Relaxed structures: amorphous Hf58Ti21Si11Y10 oxide

A learned potential made each cell by melting and quenching, and DFT then relaxed it at 0 K.

A cell of the glass, with its volume free (Hf20O68Si4Ti7Y4), relaxed in r2SCAN+rVV10:
103
Lattice="10.8093 0 0 0 10.8093 0 0 0 10.8093" pbc="T T T"
Ti 5.597 4.659 0.004
O 6.852 6.127 0.021
Hf 6.423 10.374 0.05
O 2.592 7.494 0.156
O 10.728 8.628 0.496
Ti 1.168 0.899 0.56
O 10.235 0.321 0.743
Hf 8.744 4.906 0.786
O 7.296 1.186 0.934
O 7.022 3.697 0.852
O 10.772 4.969 0.989
Hf 3.006 9.27 1.097
O 1.093 2.64 1.287
O 4.235 4.227 1.343
Ti 3.473 6.193 1.382
Hf 7.052 7.655 1.625
O 4.354 1.53 1.998
O 5.158 6.888 1.96
O 6.598 9.701 1.968
O 1.597 10.497 1.987
O 2.036 5.457 2.222
O 9.263 3.409 2.295
O 8.409 6.267 2.255
Hf 7.545 2.335 2.519
Si 4.258 3.069 2.519
O 8.782 8.799 2.492
O 4.292 9.54 2.54
Hf 10.479 9.898 2.514
O 2.919 7.648 2.629
Hf 0.644 4.01 2.799
O 8.893 0.572 3.237
O 5.699 3.34 3.31
O 2.846 3.075 3.364
O 0.261 8.123 3.46
Hf 4.435 0.357 3.692
O 6.882 7.807 3.709
Hf 7.428 9.898 3.845
O 6.453 0.954 3.916
O 10.548 5.639 3.86
Hf 9.205 7.242 3.914
Hf 4.733 7.851 3.916
Hf 1.694 6.746 3.998
O 0.233 0.117 4.282
O 4.281 5.88 4.358
O 2.797 10.367 4.488
O 8.075 2.651 4.626
O 0.165 2.981 4.606
Ti 9.635 1.649 4.747
O 1.791 4.797 4.664
O 5.454 9.676 4.797
O 9.006 9.048 5.029
O 4.291 1.772 5.173
O 2.88 7.804 5.303
Si 1.482 10.67 5.285
Hf 6.117 2.694 5.379
Hf 2.589 3.016 5.461
O 6.671 4.705 5.691
O 8.837 6.306 5.691
Hf 0.079 4.925 5.919
O 5.56 7.449 5.891
Ti 4.968 5.712 6.019
O 0.833 6.855 6.106
O 1.706 1.219 6.168
O 9.46 0.912 6.326
O 4.239 3.912 6.33
O 1.122 9.48 6.419
Si 8.025 5.166 6.526
O 9.219 4.106 6.795
Si 2.001 7.992 6.771
O 7.316 9.968 6.832
Hf 5.482 9.256 6.871
Hf 9.267 9.801 6.9
O 1.498 3.981 6.973
O 6.486 2.206 7.305
O 4.485 0.121 7.434
O 3.401 8.795 7.508
O 4.089 6.178 7.651
O 7.36 5.714 7.881
Ti 4.933 1.635 8.215
Y 1.931 0.379 8.282
O 3.223 2.222 8.389
O 1.741 7.44 8.396
O 9.097 8.393 8.43
Y 3.155 4.387 8.461
O 10.616 10.416 8.523
O 5.856 8.123 8.576
Hf 7.665 7.174 9.156
Hf 3.877 7.657 9.161
O 5.495 3.687 9.368
O 7.994 0.127 9.557
Y 7.542 2.261 9.648
O 0.882 1.853 9.723
O 1.366 4.735 9.668
O 5.533 1.051 9.798
O 9.347 3.439 10.14
O 9.247 6.231 10.071
Hf 9.577 9.765 10.059
Y 0.526 6.791 10.224
O 4.161 5.845 10.293
Ti 0.358 3.476 10.448
O 2.347 10.594 10.396
O 4.636 9.14 10.62
O 7.701 8.666 10.708

A cell of the glass, with its volume free (Hf20O66Si3Ti7Y4), relaxed in r2SCAN+rVV10:
100
Lattice="10.6711 0 0 0 10.6711 0 0 0 10.6711" pbc="T T T"
O 3.404 0.305 0.431
Hf 8.639 0.975 0.467
O 10.157 5.173 0.471
O 7.179 10.258 0.528
Y 1.321 10.487 0.518
O 5.39 1.558 0.649
Y 9.654 7.464 0.554
O 2.408 8.493 0.65
O 3.074 4.215 0.738
O 5.246 8.795 0.715
Ti 3.358 2.159 0.799
O 1.568 2.041 1.094
O 7.459 7.454 1.126
O 9.84 9.818 1.194
O 5.028 6.313 1.254
Hf 0.043 3.428 1.538
O 5.846 3.805 1.477
Hf 7.021 5.392 2.026
Hf 3.858 8.017 1.984
Ti 6.821 9.154 2.045
O 7.548 1.583 2.12
O 9.906 1.591 2.09
O 8.764 4.037 2.39
Hf 3.951 4.714 2.517
O 2.719 6.432 2.453
Ti 5.783 1.942 2.607
O 3.888 2.585 2.614
O 10.586 7.191 2.552
O 1.165 4.285 2.91
O 5.748 0.07 3.036
Ti 9.944 10.283 3.029
O 1.085 10.377 2.962
O 8.318 9.003 3.077
Ti 1.113 6.131 3.417
O 5.664 8.233 3.391
O 5.535 5.435 3.519
O 3.348 9.314 3.477
O 7.786 6.342 3.624
Hf 8.5 2.468 3.725
O 6.511 2.769 4.03
Hf 9.269 7.441 4.327
O 9.018 0.591 4.362
O 2.969 4.857 4.443
O 10.332 9.138 4.588
O 10.519 2.77 4.711
O 10.306 5.788 4.716
Hf 1.685 9.438 4.727
Hf 4.946 9.865 4.681
Ti 1.67 3.397 4.836
O 1.702 7.357 4.804
Hf 6.205 6.684 5.004
O 2.682 2.189 5.502
O 4.334 7.066 5.766
O 5.149 0.889 5.899
O 8.274 2.509 5.938
O 8.074 7.464 5.948
O 3.353 9.62 6.02
O 1.014 0.182 6.07
O 6.228 5.088 6.12
Hf 2.657 6.034 6.139
O 5.978 8.842 6.144
Hf 9.733 0.741 6.266
Y 9.747 4.265 6.324
O 1.288 4.497 6.297
O 7.774 0.125 6.944
Hf 6.576 1.768 6.902
Y 2.878 0.815 7.219
O 9.768 9.463 7.278
Hf 7.631 8.792 7.428
O 3.916 4.977 7.461
O 10.246 2.246 7.602
O 2.415 7.54 7.589
Hf 4.415 8.333 7.556
Si 5.612 5.08 7.663
O 6.333 3.59 8.008
O 6.113 6.669 8.028
O 9.204 5.16 8.14
O 3.817 9.982 8.601
O 5.981 1.213 8.785
O 1.497 3.565 8.77
Si 0.556 2.275 8.916
O 6.14 8.922 8.879
Si 9.903 9.397 8.887
O 1.425 0.926 9.034
O 8.746 8.259 9.215
Hf 3.037 4.608 9.436
O 4.046 7.377 9.45
O 9.532 0.168 9.486
O 5.14 5.021 9.535
Ti 2.217 7.704 9.546
O 3.855 2.676 9.61
O 0.545 8.793 9.622
Hf 8.931 4.332 9.805
O 1.676 6.108 9.877
Hf 5.877 3.105 10.042
Hf 5.195 10.5 10.098
O 7.834 2.605 10.191
O 10.269 2.65 10.234
Hf 5.945 7 10.174
O 7.397 5.372 10.547

A cell of the glass, with its volume free (Hf20O67Si4Ti8Y2), relaxed in r2SCAN+rVV10:
101
Lattice="10.6586 0 0 0 10.6586 0 0 0 10.6586" pbc="T T T"
O 2.756 6.744 0.024
Ti 4.576 7.16 0.042
O 5.833 5.749 0.054
O 3.305 1.711 0.362
O 5.778 2.469 0.569
Hf 7.677 6.837 0.749
Hf 7.457 3.67 0.846
Hf 2.938 10.283 0.841
O 1.359 8.97 0.893
O 9.305 2.762 1.073
O 8.365 8.748 1.068
O 1.117 5.631 1.401
O 5.833 7.946 1.407
Si 4.434 2.185 1.477
O 8.706 5.292 1.756
Y 10.183 9.788 1.818
O 8.418 0.532 1.925
O 1.696 3.185 1.895
Hf 10.555 4.115 1.952
Hf 1.977 7.375 1.992
O 4.57 0.663 2.162
O 4.032 6.439 2.173
Y 6.568 10.066 2.235
O 1.772 0.499 2.444
O 4.232 3.451 2.445
O 3.343 8.949 2.504
O 6.623 6.049 2.72
O 0.068 7.822 2.845
O 7.574 3.373 2.948
Si 5.41 7.208 2.938
Ti 1.686 2.187 3.348
Hf 8.629 1.7 3.47
O 10.558 2.478 3.464
Ti 8.043 5.297 3.686
O 10.019 4.92 3.822
Hf 3.724 4.986 3.753
O 6.094 8.479 3.759
Ti 3.058 10.292 3.822
O 1.88 6.394 3.977
O 9.88 10.436 4
O 7.136 0.594 4.226
Ti 0.016 6.671 4.262
O 4.738 6.665 4.446
O 2.321 3.737 4.495
O 8.61 6.859 4.524
O 3.011 1.35 4.598
O 1.665 9.664 4.763
O 4.469 10.038 4.946
O 4.95 4.069 5.063
Si 0.119 9.838 5.198
O 7.731 4.541 5.418
O 8.784 2.179 5.622
O 10.536 8.233 5.613
Hf 5.338 8.274 5.744
O 7.499 9.199 5.98
Ti 6.242 3.596 6.129
O 10.603 5.904 6.134
Hf 7.751 0.512 6.171
Si 2.242 3.682 6.152
O 0.735 3.183 6.319
Hf 9.639 3.994 6.289
Hf 4.108 0.817 6.404
O 10.371 0.005 6.533
O 6.081 1.717 6.472
Hf 8.609 7.642 6.527
O 2.653 5.175 6.589
O 3.425 7.842 6.614
O 6.547 7.027 6.791
Hf 1.64 6.843 6.93
O 3.171 2.641 6.992
O 2.526 0.006 7.299
O 5.091 9.734 7.316
O 6.045 4.216 7.783
O 8.564 6.051 7.803
O 9.404 8.801 8.122
O 9.443 3.643 8.184
O 7.706 0.341 8.255
O 1.52 8.419 8.251
Hf 3.518 9.059 8.381
Hf 0.491 10.175 8.385
O 4.497 1.232 8.583
Hf 6.473 6.02 8.59
O 0.697 1.67 8.683
O 0.906 5.889 8.663
O 4.663 7.097 8.85
Hf 2.678 1.945 9.007
Ti 9.667 5.605 9.263
Hf 6.299 1.281 9.373
O 2.731 3.892 9.609
O 7.2 7.725 9.581
O 2.199 10.567 9.647
Hf 9.795 2.379 9.713
Hf 8.211 9.463 9.685
O 7.783 2.525 9.816
O 7.94 5.075 10.043
O 9.892 0.039 10.055
Ti 1.747 5.219 10.194
O 0.036 4.183 10.367
O 9.618 6.912 10.403
O 4.135 9.053 10.39
O 6.584 10.446 10.552

A cell of the glass, with its volume free (Hf20O68Si4Ti7Y4), relaxed in r2SCAN+rVV10:
103
Lattice="10.8695 0 0 0 10.8695 0 0 0 10.8695" pbc="T T T"
Hf 8.846 9.875 0.049
O 7.101 8.545 0.275
Hf 1.722 4.726 0.513
Ti 3.715 9.796 0.593
O 10.365 0.318 0.866
O 0.887 2.616 0.948
O 10.255 8.595 0.856
O 8.597 6.467 1.337
Ti 5.847 1.59 1.362
O 3.141 3.596 1.361
Hf 4.75 6.41 1.391
O 5.454 10.651 1.398
O 0.445 5.681 1.555
O 4.403 8.373 1.637
Hf 0.852 9.843 1.751
O 2.788 10.835 1.8
O 8.741 3.916 2.05
O 8.215 10.046 2.144
O 5.699 4.621 2.232
Hf 6.459 9.076 2.162
Hf 2.303 1.871 2.251
Hf 10.296 7.17 2.341
O 7.316 1.754 2.371
O 1.582 8.073 2.367
O 4.537 2.052 2.575
O 6.314 7.05 2.571
Hf 7.587 5.433 2.729
O 3.315 5.663 2.697
Ti 4.196 3.928 3.034
Si 8.347 2.77 3.088
O 1.007 0.504 3.288
O 10.362 9.247 3.412
O 9.501 1.851 3.767
Ti 9.232 10.725 3.809
O 2.61 2.93 3.906
O 8.872 6.441 3.908
Hf 2.326 7.049 3.887
O 0.445 6.522 4.131
O 5.926 9.1 4.237
O 7.564 3.673 4.261
O 7.749 10.762 4.722
O 4.767 4.031 4.842
O 4.243 7.024 4.776
O 10.335 4.208 5.004
O 3.495 0.174 5.13
O 2.055 8.629 5.11
Hf 1.476 10.586 5.14
Si 5.528 7.879 5.222
Ti 9.989 5.906 5.293
O 10.261 0.138 5.544
Hf 3.569 2.13 5.587
Hf 10.47 2.323 5.725
O 6.382 6.522 5.657
O 5.693 1.74 5.788
O 1.505 1.627 5.897
O 2.319 6.249 6.027
Hf 6.127 10.596 5.972
Hf 6.94 3.273 6.195
Hf 4.196 5.421 6.313
O 8.334 8.018 6.317
O 5.416 8.714 6.614
O 3.027 3.84 6.677
O 8.499 5.355 6.682
O 10.719 7.117 6.738
O 8.671 2.366 6.774
Si 7.566 6.719 6.838
Ti 1.52 7.724 6.764
O 1.082 9.683 7.117
O 5.852 4.57 7.223
O 7.727 10.585 7.344
O 0.243 3.264 7.377
Y 9.649 9.361 7.377
O 3.339 1.443 7.676
O 5.293 10.811 7.887
O 6.609 2.512 8.297
Hf 2.058 3.009 8.256
O 6.929 6.94 8.317
O 4.237 6.076 8.351
O 2.243 7.767 8.495
Hf 8.251 1.269 8.64
Y 9.803 4.527 8.658
Y 2.459 10.298 8.744
Y 6.355 9.152 8.888
Hf 4.919 1.585 9.029
O 9.829 0.068 9.227
O 3.953 3.43 9.195
Hf 5.792 4.518 9.3
O 8.628 8.654 9.27
O 1.373 1.337 9.356
Si 3.477 7.117 9.356
O 7.769 4.759 9.525
O 1.142 4.279 9.567
O 9.897 6.351 9.627
O 4.312 8.485 9.748
O 9.464 2.562 9.755
O 7.26 0.254 10.072
O 4.007 0.284 10.22
Hf 8.113 6.729 10.191
Ti 10.828 1.608 10.485
O 5.849 5.991 10.687
O 3.085 6.287 10.747
O 5.767 2.636 10.758
O 1.982 9.521 10.792

A cell of the glass, with its volume free (Hf20O68Si4Ti7Y4), relaxed in r2SCAN+rVV10:
103
Lattice="10.9283 0 0 0 10.9283 0 0 0 10.9283" pbc="T T T"
Si 0.693 9.225 0.416
O 1.904 3.012 0.594
O 8.116 7.311 0.649
O 9.858 4.711 0.654
O 10.748 7.826 0.723
Hf 5.047 0.327 0.829
O 1.401 5.823 0.801
O 3.999 5.699 0.943
Hf 3.762 7.746 1.216
Hf 3.533 3.675 1.333
O 7.024 4.807 1.416
O 5.818 8.119 1.362
O 10.299 2.364 1.519
O 0.839 10.207 1.723
Ti 8.93 8.194 2.044
O 4.021 9.734 1.998
Si 10.062 3.878 2.06
O 9.052 9.934 2.059
O 4.262 1.911 2.162
Ti 0.911 6.504 2.445
O 2.098 7.866 2.412
O 6.292 10.842 2.539
O 0.366 4.563 2.831
Y 10.237 0.564 2.946
Si 7.191 4.285 2.921
O 8.844 4.083 3.124
O 10.176 7.107 3.069
O 6.523 2.86 3.183
O 2.996 3.838 3.318
O 4.488 7.294 3.319
O 7.601 7.943 3.35
Hf 5.783 8.925 3.295
Y 2.275 9.838 3.436
O 2.266 1.045 3.866
Ti 3.63 2.189 3.977
Hf 6.668 1.079 4.096
O 6.864 5.369 4.095
O 1.827 6.051 4.111
O 8.617 1.3 4.49
O 0.116 2.422 4.516
Hf 1.248 4.201 4.698
Y 8.949 6.458 4.731
O 0.395 10.569 4.728
O 4.157 9.256 4.794
O 4.956 1.483 5.03
Hf 3.339 7.169 4.96
O 6.644 10.032 5.027
O 1.656 8.368 5.08
O 9.296 8.804 5.206
Ti 1.193 1.078 5.631
O 2.541 2.918 5.649
O 10.191 4.633 5.566
O 4.295 5.396 5.65
Hf 9.35 2.739 5.776
O 7.497 3.624 5.948
Ti 0.087 8.75 5.92
Hf 6.313 5.176 6.096
O 7.335 6.909 6.296
Hf 7.672 9.005 6.375
O 10.401 7.037 6.52
O 2.591 0.354 6.568
O 1.508 5.043 6.672
O 10.617 1.369 6.81
Hf 4.277 9.867 6.783
O 3.602 7.851 6.939
Hf 3.321 4.327 7.183
O 0.414 9.626 7.437
Hf 10.658 5.382 7.633
O 6.037 9.205 7.597
O 8.538 10.262 7.701
O 9.443 3.603 7.766
O 5.384 4.546 7.888
O 4.99 0.55 8.033
O 7.504 1.704 8.043
O 3.414 2.718 8.281
Hf 10.332 0.022 8.52
O 3.109 9.743 8.495
O 3.183 5.718 8.689
Hf 2.916 0.823 8.771
Si 8.512 2.724 8.797
O 0.883 6.967 8.92
Hf 2.741 7.821 8.86
Y 5.574 2.541 8.992
Hf 6.774 10.683 8.985
O 1.019 1.323 9.206
O 9.486 6.014 9.344
O 0.554 4.428 9.407
O 9.51 1.77 9.663
O 7.608 3.738 9.664
O 6.554 6.407 9.744
Hf 4.746 5.527 9.905
O 7.809 9.215 9.907
O 4.323 7.547 10.112
O 10.842 9.991 10.158
Hf 0.335 2.76 10.442
Ti 0.171 6.201 10.404
O 5.45 9.778 10.367
O 3.651 1.015 10.547
O 6.457 1.13 10.508
O 4.787 3.674 10.648
Ti 6.523 8.194 10.576
Hf 8.047 5.446 10.728
O 2.154 8.623 10.822
